Relaxed structures: amorphous Zr95Ta5 oxide

A learned potential made each cell by melting and quenching, and DFT then relaxed it at 0 K.

A cell of the glass, with its volume free (O67Ta2Zr31), relaxed in r2SCAN+rVV10:
100
Lattice="10.78 0 0 0 10.78 0 0 0 10.78" pbc="T T T"
O 10.389 6.865 0.077
O 4.813 10.241 0.069
O 7.207 9.503 0.334
O 2.968 5.393 0.509
O 5.33 3.49 0.556
O 4.761 7.734 0.848
O 9.85 9.511 0.839
Zr 9.008 5.398 0.993
O 7.975 7.083 0.978
O 8.802 3.225 1.052
O 6.716 1.369 1.233
O 3.314 1.6 1.38
Zr 8.547 0.191 1.519
O 10.383 1.418 1.508
O 1.577 9.564 1.752
Zr 5.7 9.274 1.941
Zr 1.563 0.878 2.101
Zr 3.838 6.464 2.173
Zr 5.282 2.401 2.338
O 0.241 4.545 2.758
O 7.567 9.425 2.798
O 5.058 0.159 2.919
O 8.44 4.83 2.937
O 2.04 6.824 2.945
Zr 9.632 2.908 2.992
O 4.576 4.839 3.013
O 4.904 7.978 3.339
O 8.67 1.094 3.357
O 10.302 7.39 3.364
O 0.672 1.956 3.609
Zr 1.121 8.718 3.61
O 6.664 2.808 3.73
O 2.121 10.58 3.903
O 3.861 2.418 3.955
Ta 0.617 5.784 4.079
Zr 8.641 8.469 4.292
O 10.382 9.847 4.279
Zr 4.013 0.464 4.624
O 7.261 6.927 4.626
Zr 7.599 4.72 4.798
Zr 4.008 4.259 4.943
O 8.921 3.096 4.993
Zr 7.603 1.188 5.141
O 9.925 5.566 5.232
Zr 0.686 0.806 5.339
O 1.947 4.939 5.27
O 1.35 7.509 5.326
Zr 5.457 7.762 5.52
O 7.768 9.895 5.509
O 4.065 6.345 5.566
O 5.606 1.068 5.719
O 4.207 9.474 5.74
O 5.836 4.248 5.767
O 2.603 0.939 6.083
O 0.596 2.665 6.114
O 9.462 8.049 6.264
O 9.548 0.851 6.368
O 3.653 3.286 6.75
Zr 2.335 6.569 6.817
O 7.448 2.207 6.916
O 0.891 10.021 6.851
O 8.185 4.87 6.982
O 6.287 7.099 7.132
Zr 9.481 2.926 7.152
Zr 9.779 6.257 7.228
Zr 5.427 2.336 7.346
Zr 9.592 9.751 7.268
Zr 2.919 10.069 7.32
Zr 1.777 3.244 7.665
O 0.05 4.497 7.727
O 3.29 7.995 7.739
O 0.719 6.873 8.141
O 3.996 0.862 8.157
Zr 6.832 5.719 8.447
O 0.407 1.979 8.533
O 2.574 5.13 8.469
O 5.386 9.303 8.57
O 7.979 9.692 8.614
O 5.824 3.889 8.702
O 8.541 6.867 8.764
O 8.827 3.025 9.068
O 10.39 9.162 9.083
O 6.157 1.456 9.209
O 5.005 6.312 9.399
O 2.647 9.88 9.38
O 2.985 2.84 9.504
Ta 6.505 10.414 9.554
Zr 4.099 8.177 9.733
Zr 4.159 4.471 9.947
Zr 1.176 5.868 10.001
Zr 3.347 0.929 10.166
Zr 10.31 2.27 10.326
O 8.582 0.974 10.386
Zr 7.237 2.852 10.443
O 7.582 4.927 10.367
O 2.171 7.683 10.434
Zr 8.793 8.237 10.358
Zr 0.948 9.331 10.565
O 1.324 0.695 10.72
O 0.155 4.232 10.653
